Relaxed structures from a DFT study of the reaction Si-N + HF → Si-F + H-N of one molecule with one Si-N bond in hydrogenated amorphous silicon carbonitride (SiCN:H) with 21% H (modelled as Si46N32C26H28)

They can include metastable forms, forms that only their symmetry keeps from distorting, and reference structures, such as a clean host or a free molecule. Many lattices were held, and may come from another functional. Learned potentials proposed many of the starting structures, and made any amorphous part.

A cell of the film with the gas or its products, at a minimum along the reaction's path (26 C, 1 F, 29 H, 32 N and 46 Si atoms), relaxed in r2SCAN+rVV10:
134
Lattice="11.2786 -0.0256 -0.1867 -0.0251 11.1966 0.0234 -0.1869 0.023 10.8884" pbc="T T T"
N 6.59 1.049 0.176
Si 1.93 2.67 0.186
Si 3.666 5.71 0.248
Si 4.725 0.857 0.295
Si 7.091 5.439 0.458
H 2.412 7.965 0.508
C 0.847 1.152 0.568
Si 0.513 4.711 0.692
C 3.456 7.657 0.681
H 1.543 0.331 0.827
H 0.334 6.167 0.79
Si 9.114 2.952 0.906
N 7.699 3.905 0.983
H 5.211 4.134 1.023
C 2.372 4.357 1.009
Si 6.967 8.321 0.998
N 7.682 9.93 0.974
C 5.283 5.241 1.093
H 10.573 10.362 1.329
N 10.47 3.951 1.407
N 7.807 6.825 1.382
Si 10.752 0.624 1.571
Si 7.513 0.202 1.832
H 4.553 0.973 1.75
H 7.147 3.633 1.796
C 8.97 1.361 1.927
N 5.776 8.504 2.221
H 2.585 1.255 2.359
Si 4.07 8.199 2.382
Si 2.678 3.884 2.774
Si 10.51 4.482 3.046
Si 5.207 5.462 2.964
C 2.741 2.038 3.095
Si 8.148 6.402 3.066
H 9.464 8.984 3.248
N 6.965 5.121 3.449
N 9.877 6.075 3.362
N 4.184 6.865 3.443
N 3.393 9.56 3.358
C -0.03 1.026 3.471
H 3.665 1.835 3.631
C 6.748 10.792 3.638
Si 9.583 1.764 3.674
C 1.026 4.15 3.721
N 4.115 4.323 3.665
Si 6.57 8.845 3.736
N 9.33 3.481 3.878
Si 1.183 2.255 4.047
C 10.056 8.991 4.175
Si 4.756 10.415 4.269
H 7.062 2.728 4.438
C 7.631 7.514 4.447
Si 10.616 7.198 4.518
Si 10.774 10.727 4.493
Si 7.777 4.004 4.552
Si 2.551 9.604 4.998
H 5.499 2.905 5.096
N 0.921 6.836 5.135
Si 4.325 7.398 5.087
C 5.395 8.901 5.09
C 9.424 0.7 5.188
Si 7.704 0.021 5.326
H 5.912 1.197 5.342
Si 1.21 5.134 5.26
H 10.565 3.733 5.399
Si 4.222 4.62 5.391
Si 8.819 8.413 5.546
C 3.638 11.144 5.513
N 5.188 6.005 5.668
C 0.967 10.389 5.657
N 1.326 2.097 5.755
H 4.082 2.435 5.918
Si 6.835 6.391 5.932
C 4.948 3.113 6.018
Si 2.049 0.608 6.085
N 6.609 1.087 6.077
C 11.114 4.401 6.079
N 2.73 4.989 6.095
N 9.792 7.048 6.132
C 2.974 8.132 6.097
C 7.87 4.865 6.295
C 7.919 9.749 6.485
Si 9.684 5.374 6.717
Si 6.243 9.017 6.671
Si 1.445 7.423 6.774
H 3.575 8.555 6.914
Si 9.787 1.014 7.015
Si 0.712 3.022 7.067
Si 5.918 2.163 7.252
N 6.677 7.46 7.301
Si 3.998 10.986 7.312
H 8.454 1.261 7.528
Si 0.625 10.223 7.535
N 5.101 9.755 7.672
N 10.747 2.21 7.772
N 0.662 8.563 7.799
N 10.271 10.718 7.792
C 2.187 0.155 7.915
Si 2.642 4.965 7.872
N 1.408 6.135 7.926
C 4.657 1.268 8.159
C 2.149 3.244 8.18
Si 7.724 4.399 8.223
Si 8.677 10.032 8.179
N 9.473 4.633 8.411
H -0.041 8.156 8.415
N 7.01 2.798 8.459
H 5.375 9.785 8.64
Si 2.981 1.689 8.728
H 0.991 6.408 8.813
H 4.362 6.354 8.915
N 8.675 8.469 8.916
H 5.148 0.766 8.991
Si 7.208 7.491 8.951
Si 10.232 3.178 9.109
H 1.613 3.552 9.089
H 3.448 8.615 9.113
C 3.832 5.444 9.238
H 6.004 5.69 9.224
H 9.953 5.742 9.151
N 7.627 11.092 9.201
H 4.565 4.623 9.302
C 7.079 5.682 9.456
F 10.46 6.563 9.561
Si 7.548 1.594 9.675
H 9.324 8.304 9.684
N 9.054 2.4 10.145
N 0.333 3.661 10.226
C 6.124 8.407 10.155
Si 4.276 8.748 10.33
H 0.346 0.927 10.423
Si 6.538 10.362 10.432
N 3.199 1.838 10.469
N 4.704 10.448 10.65

A cell of the film with the gas or its products, at a minimum along the reaction's path (26 C, 1 F, 29 H, 32 N and 46 Si atoms), relaxed in r2SCAN+rVV10:
134
Lattice="11.2786 -0.0256 -0.1867 -0.0251 11.1966 0.0234 -0.1869 0.023 10.8884" pbc="T T T"
H 0.146 5.925 0.058
N 6.566 1.025 0.219
Si 4.714 0.816 0.312
Si 1.954 2.532 0.297
Si 3.668 5.692 0.266
Si 7.086 5.427 0.446
H 2.4 7.945 0.499
Si 0.481 4.565 0.572
C 0.947 0.99 0.736
C 3.445 7.642 0.68
Si 9.099 2.875 0.93
N 7.703 3.868 0.912
C 2.327 4.364 1.023
Si 6.967 8.312 0.999
N 7.669 9.929 0.986
H 5.196 4.114 1.061
C 5.288 5.219 1.118
H 1.596 0.196 1.153
N 10.448 3.947 1.389
N 7.786 6.807 1.377
H 10.502 10.355 1.433
Si 10.729 0.612 1.635
H 7.049 3.481 1.59
Si 7.485 0.204 1.848
H 4.512 0.911 1.766
C 8.937 1.362 2.026
N 5.754 8.53 2.198
Si 4.059 8.211 2.377
H 2.611 1.272 2.465
Si 2.661 3.935 2.808
Si 10.525 4.528 3.022
Si 5.236 5.472 2.992
Si 8.157 6.424 3.053
H 9.519 9.142 3.052
C 2.746 2.092 3.16
N 9.912 6.139 3.285
N 3.379 9.586 3.347
N 4.201 6.884 3.445
C -0.036 1.105 3.508
N 7.009 5.123 3.492
C 6.703 10.83 3.627
Si 9.579 1.823 3.724
H 3.67 1.93 3.708
N 4.122 4.35 3.684
Si 6.538 8.88 3.71
C 1.013 4.204 3.755
N 9.382 3.547 3.917
C 10.06 9.109 4.009
Si 1.172 2.322 4.09
Si 4.738 10.454 4.262
Si 10.671 7.326 4.38
C 7.612 7.562 4.398
Si 10.767 10.799 4.473
H 7.187 2.811 4.722
Si 7.877 4.095 4.652
Si 2.538 9.649 4.987
N 0.944 6.894 5.107
Si 4.343 7.43 5.082
C 5.387 8.942 5.081
C 9.39 0.733 5.193
H 5.562 2.988 5.151
Si 7.666 0.061 5.312
Si 1.201 5.189 5.292
H 5.859 1.229 5.37
Si 4.235 4.659 5.406
Si 8.818 8.542 5.378
H 10.488 3.923 5.519
C 3.606 11.193 5.502
N 5.219 6.037 5.666
C 0.939 10.423 5.662
N 1.286 2.166 5.797
H 4.135 2.472 5.929
N 9.839 7.261 5.915
Si 6.86 6.447 5.978
Si 2.013 0.664 6.095
N 6.567 1.1 6.091
C 4.981 3.171 6.06
N 2.739 5.024 6.099
C 2.994 8.185 6.074
C 11.101 4.535 6.201
C 8.009 5.003 6.428
C 7.917 9.785 6.44
Si 9.788 5.743 6.728
Si 6.238 9.061 6.66
Si 1.489 7.481 6.758
H 3.592 8.606 6.894
Si 9.757 0.976 7.001
Si 0.66 3.083 7.126
Si 5.92 2.177 7.294
N 6.651 7.514 7.32
Si 3.972 11.027 7.301
Si 0.614 10.262 7.543
H 8.434 1.216 7.551
N 5.083 9.798 7.654
N 10.739 2.141 7.763
N 0.739 8.612 7.821
N 10.244 10.69 7.797
C 2.165 0.201 7.919
Si 2.682 4.986 7.877
N 1.524 6.223 7.944
C 4.627 1.301 8.167
C 2.12 3.298 8.215
F 10.092 6.424 8.2
Si 8.64 10.031 8.177
Si 7.782 4.351 8.323
N 7.026 2.758 8.514
H 0.145 8.2 8.53
H 5.348 9.852 8.624
Si 2.957 1.729 8.742
H 9.471 7.97 8.769
N 9.387 4.238 8.91
H 1.202 6.538 8.853
H 5.101 0.781 8.999
H 4.407 6.332 8.963
Si 7.198 7.515 8.969
N 8.65 8.516 9.011
H 1.632 3.604 9.146
H 3.455 8.578 9.093
H 6.034 5.704 9.161
N 7.523 11.032 9.171
Si 10.244 2.815 9.264
H 4.592 4.595 9.341
C 3.866 5.421 9.264
H 9.674 5.077 9.397
C 7.093 5.703 9.452
Si 7.523 1.499 9.715
C 6.11 8.395 10.167
N 9.093 2.009 10.288
N 0.371 3.309 10.318
Si 4.267 8.725 10.318
Si 6.507 10.316 10.445
N 3.213 1.819 10.491
H 0.562 0.68 10.586
N 4.682 10.424 10.638

A cell of the film after the reaction (26 C, 1 F, 29 H, 32 N and 46 Si atoms), relaxed in r2SCAN+rVV10:
134
Lattice="11.2786 -0.0256 -0.1867 -0.0251 11.1966 0.0234 -0.1869 0.023 10.8884" pbc="T T T"
H 0.154 5.92 0.058
N 6.574 1.008 0.213
Si 4.72 0.804 0.306
Si 1.965 2.528 0.294
Si 3.667 5.686 0.267
Si 7.083 5.418 0.436
H 2.395 7.936 0.5
Si 0.485 4.558 0.567
C 0.958 0.986 0.732
C 3.441 7.636 0.683
Si 9.104 2.87 0.919
N 7.705 3.861 0.904
C 2.333 4.358 1.023
Si 6.95 8.302 0.998
N 7.68 9.91 0.969
H 5.198 4.11 1.065
C 5.289 5.216 1.118
H 1.604 0.192 1.154
N 10.456 3.935 1.385
N 7.789 6.804 1.365
H 10.511 10.357 1.42
Si 10.735 0.616 1.625
H 7.066 3.485 1.603
Si 7.492 0.192 1.833
H 4.516 0.898 1.76
C 8.94 1.356 2.017
N 5.748 8.528 2.198
Si 4.054 8.205 2.38
H 2.62 1.27 2.462
Si 2.668 3.931 2.809
Si 10.531 4.522 3.014
Si 5.239 5.469 2.992
Si 8.162 6.419 3.043
H 9.523 9.145 3.036
C 2.754 2.088 3.159
N 9.919 6.136 3.266
N 3.38 9.582 3.347
C -0.032 1.108 3.498
N 7.013 5.119 3.487
N 4.204 6.88 3.451
C 6.712 10.82 3.619
Si 9.582 1.822 3.714
H 3.677 1.926 3.708
N 4.128 4.348 3.688
Si 6.539 8.874 3.708
C 1.019 4.2 3.75
N 9.385 3.546 3.908
C 10.067 9.11 3.99
Si 1.178 2.32 4.086
Si 4.741 10.45 4.259
Si 10.683 7.324 4.357
C 7.617 7.556 4.388
Si 10.772 10.801 4.46
Si 7.883 4.092 4.65
H 7.194 2.807 4.714
Si 2.538 9.649 4.984
N 0.954 6.891 5.089
Si 4.342 7.428 5.089
C 5.39 8.938 5.08
C 9.396 0.732 5.184
H 5.582 2.998 5.154
Si 7.673 0.059 5.305
Si 1.207 5.187 5.287
H 5.863 1.225 5.365
Si 4.242 4.659 5.411
Si 8.829 8.536 5.36
H 10.494 3.92 5.513
C 3.613 11.19 5.499
C 0.945 10.431 5.647
N 5.225 6.04 5.678
N 1.292 2.165 5.793
H 4.153 2.467 5.918
N 9.85 7.258 5.888
Si 6.872 6.443 5.974
Si 2.019 0.663 6.09
N 6.571 1.094 6.086
C 4.993 3.172 6.06
N 2.744 5.024 6.099
C 2.989 8.188 6.08
C 11.103 4.535 6.194
C 8.018 4.999 6.424
C 7.925 9.775 6.428
Si 9.792 5.754 6.712
Si 6.245 9.061 6.655
Si 1.477 7.479 6.751
H 3.588 8.608 6.9
Si 9.764 0.985 6.993
Si 0.666 3.085 7.121
Si 5.927 2.172 7.293
N 6.685 7.522 7.314
Si 3.978 11.019 7.298
H 8.439 1.224 7.537
Si 0.611 10.25 7.529
N 5.088 9.789 7.651
N 10.747 2.144 7.76
N 0.68 8.593 7.798
N 10.247 10.699 7.785
C 2.169 0.185 7.913
Si 2.678 4.988 7.878
N 1.515 6.222 7.938
Si 8.649 10.023 8.145
C 4.633 1.293 8.162
C 2.127 3.293 8.21
F 10.065 6.418 8.18
Si 7.791 4.346 8.33
H -0.114 8.192 8.296
N 7.035 2.753 8.512
H 5.342 9.824 8.624
Si 2.962 1.721 8.736
H 1.18 6.56 8.833
H 5.106 0.775 8.995
N 9.377 4.225 8.957
H 4.401 6.334 8.966
Si 7.209 7.499 8.958
N 8.666 8.493 8.953
H 1.636 3.592 9.141
H 3.453 8.566 9.093
H 6.026 5.702 9.153
N 7.537 11.03 9.158
Si 10.252 2.809 9.266
H 4.587 4.596 9.338
H 9.739 5.102 9.304
C 3.861 5.422 9.265
C 7.084 5.694 9.446
Si 7.533 1.491 9.709
H 9.169 8.518 9.842
C 6.108 8.376 10.163
N 9.104 1.989 10.285
N 0.381 3.302 10.315
Si 4.264 8.712 10.319
Si 6.511 10.303 10.426
N 3.221 1.812 10.485
H 0.579 0.675 10.582
N 4.685 10.413 10.631

A cell of the film with the gas or its products, at a minimum along the reaction's path (26 C, 1 F, 29 H, 32 N and 46 Si atoms), relaxed in r2SCAN+rVV10:
134
Lattice="11.2932 -0.0652 0.0186 -0.0687 11.1147 0.2766 0.0202 0.2723 11.0325" pbc="T T T"
N 8.818 1.579 0.17
C 5.489 1.454 0.4
Si 1.472 2.787 0.446
N 8.228 5.834 0.397
N 2.679 11.025 0.502
Si 6.932 9.154 0.597
C 5.248 9.848 0.694
Si 9.886 2.885 0.767
C 4.555 4.508 0.797
Si 2.925 5.478 0.872
N 11.091 10.903 0.877
H 11.104 7.291 0.998
Si 4.318 8.262 1.129
N 11.106 6.282 1.186
H 9.199 8.953 1.251
H 0.147 9.705 1.262
C 8.543 9.843 1.285
C 5.997 7.369 1.368
C 2.819 2.279 1.547
N 0.1 2.363 1.455
Si 4.577 2.758 1.47
F 0.58 8.791 1.573
Si 5.729 0.129 1.74
Si 2.798 0.486 1.901
Si 5.636 5.41 1.895
H 10.572 4.275 2.124
Si 8.371 5.382 2.079
Si 0.025 0.764 2.17
C 9.56 3.933 2.26
N 6.985 4.406 2.291
H 2.49 2.783 2.466
N 7.059 0.353 2.653
N 3.534 8.355 2.689
C 2.252 5.778 2.786
Si 0.375 6.197 2.775
N 1.441 0.178 2.912
Si 8.444 10.716 3
N 8.032 6.861 3.054
C 4.202 11.142 3.107
Si 6.314 7.366 3.248
C 9.923 0.766 3.334
C 5.06 2.773 3.305
H -0.022 4.914 3.328
C 5.022 6.017 3.464
Si 9.754 2.65 3.649
Si 6.836 3.279 3.615
Si 3.461 6.908 3.632
Si 4.119 9.49 3.832
H 1.777 3.221 3.907
C 10.731 7.263 4.029
H 11.198 8.259 4.043
N 5.787 8.829 4.101
Si 4.608 1.188 4.247
N 8.186 2.568 4.302
Si 4.825 4.377 4.317
Si 2.187 4.587 4.276
Si 8.884 7.619 4.345
C 8.591 9.569 4.578
N 6.335 4.216 4.941
Si 1.786 11.069 4.892
N 2.845 9.678 5.055
Si 6.771 9.813 5.18
C 5.913 0.321 5.327
C 3.014 1.262 5.28
N 10.494 3.05 5.331
N 1.075 5.216 5.339
Si 9.708 10.994 5.328
H 2.605 2.26 5.409
N 3.557 4.49 5.42
N 3.431 7.171 5.428
H 6.718 1.031 5.532
Si 0.044 6.585 5.571
N 7.935 6.809 5.639
Si 8.847 2.662 5.902
C 0.207 11.043 5.943
H 0.27 0.989 5.981
Si 7.05 5.28 5.955
Si 2.583 8.455 6.247
H 3.26 0.908 6.294
N 8.916 0.892 6.367
Si 0.249 4.13 6.374
H 7.697 7.496 6.363
Si 3.881 5.872 6.526
H 6.768 9.18 6.535
N 8.159 4.106 6.554
C 0.851 7.905 6.551
H 5.377 11.234 6.583
H 0.08 8.655 6.749
H 0.377 10.498 6.879
N 5.671 5.779 6.988
C 10.673 5.553 7.079
Si 9.222 4.721 7.694
N 1.158 3.624 7.914
Si 0.79 6.591 7.852
H 6.848 7.853 7.989
Si 8.869 1.085 8.099
C 2.667 6.049 8.056
C 3.15 8.868 8.054
H 4.251 8.902 8.151
C 9.655 2.8 8.269
H 4.54 3.406 8.309
Si 6.6 6.441 8.289
H 2.814 9.894 8.27
H 6.485 0.977 8.509
N 8.197 5.713 8.656
Si 2.496 4.449 8.931
N 7.341 1.224 9.002
H 4.324 0.416 9.117
H 8.998 2.949 9.129
Si 11.261 3.062 9.113
N 4.164 3.825 9.165
H 10.443 10.613 9.166
Si 2.552 7.548 9.326
N 9.604 11.098 9.479
C 0.651 7.208 9.555
H 8.126 8.823 9.585
H 1.053 10.654 9.588
H -0.026 8.064 9.671
N 5.885 6.225 9.817
N 1.043 2.11 10.056
Si 5.402 4.572 10.187
Si 8.422 4.941 10.184
N 7.388 8.569 10.228
N 7.021 3.816 10.275
C 10.277 4.34 10.359
Si 1.241 0.456 10.467
Si 7.159 2.115 10.522
H 4.335 7.016 10.517
Si 4.42 0.374 10.601
Si 0.218 5.792 10.733
C 1.785 4.758 10.771
Si 9.533 0.237 10.943
Si 6.946 7.083 10.909
C 3.407 7.398 10.991

A cell of the film after the reaction (26 C, 1 F, 29 H, 32 N and 46 Si atoms), relaxed in r2SCAN+rVV10:
134
Lattice="11.2932 -0.0652 0.0186 -0.0687 11.1147 0.2766 0.0202 0.2723 11.0325" pbc="T T T"
N 8.803 1.573 0.234
N 2.83 11.072 0.344
C 5.548 1.429 0.462
Si 1.419 2.733 0.491
N 8.242 5.808 0.457
Si 6.942 9.091 0.67
Si 9.875 2.863 0.825
C 4.536 4.464 0.834
C 5.293 9.795 0.787
Si 2.916 5.445 0.904
H 10.454 7.078 1.043
N 10.947 10.846 1.03
H 11.179 9.855 1.105
N 11.177 6.38 1.209
Si 4.327 8.216 1.161
H 9.177 8.959 1.33
C 5.986 7.297 1.411
C 8.488 9.823 1.364
C 2.795 2.218 1.546
N 0.065 2.307 1.501
Si 4.559 2.708 1.497
Si 5.744 0.097 1.806
Si 2.777 0.416 1.811
Si 5.616 5.364 1.935
Si 8.341 5.331 2.142
Si 11.281 0.626 2.222
H 10.567 4.267 2.177
C 9.559 3.911 2.32
N 6.962 4.357 2.337
H 2.465 2.673 2.491
N 3.501 8.315 2.703
N 7.038 0.341 2.766
C 2.223 5.748 2.809
Si 0.364 6.238 2.816
N 8.022 6.822 3.104
Si 8.43 10.711 3.074
C 4.166 11.106 3.092
N 1.369 11.175 3.138
C 5.027 2.737 3.335
Si 6.298 7.322 3.291
C 9.917 0.751 3.418
H 11.174 4.934 3.413
C 4.999 5.974 3.502
Si 9.741 2.622 3.711
Si 6.809 3.23 3.666
Si 3.442 6.871 3.662
Si 4.101 9.46 3.837
H 1.732 3.203 3.919
C 10.723 7.319 4.058
H 11.169 8.322 4.138
N 5.764 8.796 4.114
Si 4.554 1.148 4.251
Si 2.154 4.56 4.303
N 8.171 2.556 4.361
Si 4.792 4.332 4.353
Si 8.855 7.615 4.394
C 8.559 9.549 4.641
Si 1.764 11.013 4.864
N 6.297 4.173 4.989
N 2.839 9.641 5.066
Si 6.728 9.79 5.209
C 2.958 1.227 5.258
C 5.849 0.285 5.353
H 2.532 2.218 5.374
N 10.477 3.037 5.384
N 1.047 5.21 5.357
Si 9.684 10.974 5.393
N 3.52 4.453 5.45
N 3.416 7.134 5.452
H 6.651 1.004 5.553
Si 0.032 6.591 5.595
N 7.898 6.791 5.675
C 0.201 11.004 5.949
H 0.277 0.961 5.957
Si 8.832 2.644 5.966
Si 7.017 5.253 5.988
H 3.184 0.879 6.278
Si 2.588 8.429 6.271
N 8.897 0.874 6.427
Si 0.225 4.126 6.403
H 7.642 7.48 6.391
N 8.137 4.101 6.594
Si 3.858 5.838 6.557
C 0.855 7.894 6.579
H 6.698 9.143 6.558
H 5.307 11.204 6.608
H 0.097 8.649 6.804
H 0.41 10.492 6.896
N 5.648 5.754 7.029
C 10.655 5.557 7.101
Si 9.203 4.727 7.723
N 1.131 3.618 7.945
Si 0.787 6.576 7.872
H 6.816 7.836 8.035
C 2.655 6.019 8.085
C 3.194 8.819 8.066
H 4.298 8.783 8.138
Si 8.849 1.065 8.159
C 9.631 2.803 8.3
Si 6.582 6.42 8.329
H 2.924 9.861 8.281
H 4.505 3.378 8.35
H 6.465 1.052 8.544
H 2.677 0.872 8.576
N 8.189 5.71 8.704
Si 2.47 4.431 8.973
H 4.698 0.29 9.133
N 7.327 1.237 9.051
H 8.955 2.962 9.143
Si 11.228 3.073 9.147
N 4.138 3.791 9.213
Si 2.554 7.529 9.345
H 10.455 10.69 9.291
N 9.546 11.076 9.542
C 0.652 7.197 9.566
H 8.127 8.799 9.641
F 0.935 10.5 9.632
H -0.008 8.064 9.683
Si 1.874 0.682 9.8
N 5.875 6.195 9.861
N 0.981 2.104 10.089
Si 5.388 4.543 10.226
Si 8.421 4.924 10.226
N 7.015 3.811 10.316
N 7.399 8.526 10.289
C 10.27 4.336 10.413
H 4.331 6.982 10.541
Si 4.613 0.327 10.61
Si 7.173 2.115 10.578
C 1.757 4.735 10.831
Si 0.226 5.805 10.762
Si 9.488 0.222 11.002
Si 6.945 7.041 10.954
C 3.404 7.368 11.016

A cell of the film with the gas or its products, at a minimum along the reaction's path (26 C, 1 F, 29 H, 32 N and 46 Si atoms), relaxed in r2SCAN+rVV10:
134
Lattice="10.6766 -0.1583 -0.1676 -0.1569 11.6929 0.0446 -0.16 0.0459 11.3852" pbc="T T T"
H 2.402 1.184 0.039
Si 6.565 5.189 0.188
H 1.837 7.654 0.2
Si 3.733 9.566 0.195
C 6.704 11.169 0.192
C 3.696 11.357 0.337
H 7.449 0.364 0.453
Si 4.797 2.976 0.529
N 5.616 6.672 0.462
H 1.423 11.078 0.782
H 1.49 4.2 0.891
H 10.504 7.001 1.226
C 9.465 7.346 1.252
H 7.106 3.148 1.365
C 6.25 3.837 1.379
Si 9.349 9.154 1.437
N 4.891 9.078 1.542
H 9.843 0.604 1.661
N 3.936 2.129 1.774
Si 6.154 10.317 1.813
H 8.921 6.69 1.929
Si 3.979 0.404 2.028
Si 4.978 7.381 1.958
H 2.597 8.021 1.969
Si 1.038 11.173 2.184
H 2.612 6.311 2.305
H 0.483 1.852 2.362
H 6.02 4.083 2.418
C 7.749 9.523 2.386
N 0.091 9.741 2.45
C 0.041 0.857 2.485
C 3.133 7.249 2.533
H 6.279 0.847 2.622
H 3.973 2.651 2.655
H 6.917 6.053 2.695
C 5.654 0.007 2.98
H 3.798 4.777 3.022
H 8.055 10.331 3.085
N 2.528 11.507 3.125
C 6.266 6.723 3.27
Si 7.382 8.251 3.702
H 1.367 4.331 3.848
Si 10.393 8.971 3.837
N 3.893 4.822 4.035
Si 10.257 0.409 4.065
H 8.581 1.97 4.085
N 9.058 7.871 4.242
H 0.953 8.391 4.224
N 8.688 1.001 4.388
Si 2.922 7.672 4.367
H 1.424 1.985 4.638
Si 5.206 5.831 4.668
N 9.976 10.405 4.658
H 6.22 1.995 4.78
Si 2.307 4.926 4.836
Si 2.963 11.178 4.798
N 6.452 9.123 4.885
Si 5.863 0.562 4.958
C 3.283 9.382 5.072
N 0.663 1.607 5.202
N 1.793 6.584 5.199
N 4.371 7.193 5.162
H 7.536 6.543 5.585
Si 4.912 8.716 5.581
N 4.261 0.488 5.697
Si 8.774 7.288 5.854
N 1.739 11.132 5.972
Si 8.637 0.868 6.114
H 9.498 3 6.14
H 2.06 2.984 6.217
Si 9.973 9.865 6.331
C 7.079 -0.077 6.422
C 2.444 3.983 6.405
C 5.535 5.229 6.423
Si 6.997 9.713 6.441
Si 1.047 0.701 6.63
H 6.485 4.697 6.587
N 9.948 6.287 6.646
Si 0.869 7.081 6.581
N 0.636 8.813 6.59
Si 2.16 9.608 6.553
N 8.819 2.502 6.72
C 10.063 -0.106 6.938
C 8.54 8.852 6.912
Si 4.256 3.979 7.063
H 7.694 6.018 7.275
C 5.546 8.838 7.332
Si 4.128 0.996 7.479
N 4.952 2.495 7.671
Si 5.567 6.86 7.71
C 2.2 1.001 8.128
Si 2.03 4.718 8.135
C 7.342 6.525 8.169
Si 6.961 0.322 8.281
C 1.448 6.48 8.265
C 2.785 9.528 8.302
Si 8.936 2.717 8.433
Si 10.254 6.084 8.405
N 3.636 4.575 8.495
Si 8.218 8.08 8.594
Si 4.599 9.806 8.605
Si 9.852 -0.07 8.736
C 5.026 11.608 8.768
N 7.378 1.966 8.851
N 9.155 4.446 8.855
Si 1.932 11.018 9.042
N 10.153 1.61 9.1
N 8.089 11.076 9.125
Si 2.613 7.765 9.208
Si 5.859 2.696 9.255
C 4.426 6.918 9.26
Si 1.186 2.109 9.39
N 1.304 3.825 9.416
Si 7.629 5.181 9.351
C 9.784 7.553 9.492
N 0.323 10.698 9.492
C 6.068 4.401 9.839
Si 4.395 5.141 9.833
C 7.283 8.421 10.222
H 9.96 4.655 10.338
N 4.686 9.336 10.293
Si 0.059 9.22 10.415
Si 5.54 7.854 10.461
Si 5.133 0.212 10.643
Si 7.765 10.178 10.583
N 5.146 1.95 10.65
C 1.906 8.538 10.909
N 1.77 2.008 10.977
N 7.91 5.71 10.96
Si 8.618 7.243 10.958
Si 2.004 3.704 11.09
F -0.181 5.335 11.141
N 3.64 4.295 11.192
N 9.395 9.828 11.235

A cell of the film with the gas or its products, at a minimum along the reaction's path (26 C, 1 F, 29 H, 32 N and 46 Si atoms), relaxed in r2SCAN+rVV10:
134
Lattice="10.6766 -0.1583 -0.1676 -0.1569 11.6929 0.0446 -0.16 0.0459 11.3852" pbc="T T T"
H 2.224 1.56 -0.012
N 3.866 4.318 -0.014
Si 6.566 5.178 0.209
H 1.823 7.631 0.198
Si 3.709 9.554 0.191
C 6.673 11.163 0.192
Si 2.23 3.866 0.257
C 3.645 11.354 0.313
H 7.429 0.356 0.44
N 5.636 6.676 0.487
Si 4.859 2.967 0.568
H 1.378 11.151 0.785
H 10.516 7.013 1.229
C 9.467 7.334 1.259
H 7.215 3.16 1.363
C 6.324 3.802 1.403
Si 9.328 9.147 1.437
N 4.87 9.088 1.545
H 9.815 0.664 1.702
H 1.836 3.932 1.671
N 3.916 2.125 1.76
Si 6.133 10.322 1.815
Si 3.944 0.395 2.019
H 8.942 6.679 1.952
Si 4.974 7.393 1.966
H 2.594 8.054 1.966
Si 1.001 11.203 2.195
H 2.587 6.346 2.308
H 0.471 1.888 2.416
H 6.104 4.035 2.448
C 7.728 9.528 2.385
C 0.02 0.894 2.519
C 3.122 7.278 2.529
N 0.055 9.771 2.454
H 6.245 0.854 2.625
H 3.909 2.649 2.642
H 6.909 6.072 2.716
H 3.893 4.897 2.935
C 5.624 0.008 2.978
H 8.045 10.343 3.073
N 2.497 11.521 3.133
C 6.258 6.745 3.289
Si 7.361 8.273 3.712
H 1.384 4.338 3.808
Si 10.371 8.998 3.846
N 3.935 4.863 3.952
Si 10.241 0.432 4.098
H 8.548 1.974 4.132
N 9.035 7.896 4.248
H 0.933 8.419 4.212
N 8.664 0.999 4.413
Si 2.906 7.697 4.364
H 1.405 2.009 4.689
Si 2.355 4.95 4.747
Si 5.201 5.853 4.686
N 9.962 10.425 4.678
H 6.208 1.992 4.787
Si 2.939 11.197 4.813
N 6.431 9.135 4.902
Si 5.842 0.563 4.973
C 3.262 9.4 5.083
N 0.642 1.626 5.245
N 1.769 6.593 5.153
N 4.345 7.204 5.173
H 7.495 6.568 5.597
Si 4.889 8.725 5.596
N 4.239 0.503 5.711
Si 8.741 7.302 5.853
N 1.725 11.152 6
Si 8.614 0.85 6.14
H 2.113 3.049 6.201
H 9.51 2.954 6.191
C 2.577 4.03 6.286
Si 9.956 9.87 6.35
C 5.506 5.25 6.47
Si 0.837 7.088 6.542
Si 6.975 9.711 6.466
C 6.893 11.609 6.484
H 6.468 4.74 6.63
N 9.917 6.293 6.612
N 0.617 8.819 6.58
Si 2.139 9.621 6.57
Si 1.022 0.71 6.669
N 8.799 2.47 6.744
C 8.522 8.851 6.931
C 10.043 -0.111 6.974
Si 4.261 3.98 7.117
H 7.661 6.016 7.305
C 5.519 8.829 7.349
Si 4.112 1 7.5
N 4.959 2.49 7.687
Si 5.54 6.861 7.738
Si 2.006 4.746 7.918
C 2.182 0.996 8.181
C 1.418 6.477 8.219
C 7.311 6.526 8.198
Si 6.935 0.314 8.3
C 2.759 9.526 8.319
Si 8.918 2.701 8.45
Si 10.193 6.055 8.365
N 0.864 3.683 8.563
N 3.496 4.421 8.598
Si 8.204 8.066 8.611
Si 4.571 9.798 8.616
Si 9.819 -0.089 8.78
N 9.076 4.453 8.781
C 4.997 11.601 8.779
N 7.356 1.952 8.879
Si 1.916 11.016 9.095
N 8.048 11.042 9.129
N 10.092 1.56 9.206
H 0.254 4.13 9.248
Si 2.574 7.747 9.196
Si 1.121 2.177 9.303
Si 5.851 2.695 9.274
C 4.37 6.877 9.271
Si 7.611 5.167 9.371
C 9.774 7.509 9.505
N 0.299 10.673 9.507
C 6.021 4.411 9.858
Si 4.315 5.104 9.868
C 7.261 8.39 10.237
N 4.668 9.309 10.297
Si 0.038 9.193 10.417
Si 5.513 7.824 10.466
Si 5.103 0.211 10.644
Si 7.728 10.153 10.589
N 5.121 1.95 10.661
N 1.679 2.425 10.898
C 1.88 8.519 10.909
F 1.176 5.093 10.969
N 7.941 5.654 10.992
Si 8.6 7.21 10.969
N 9.364 9.801 11.231
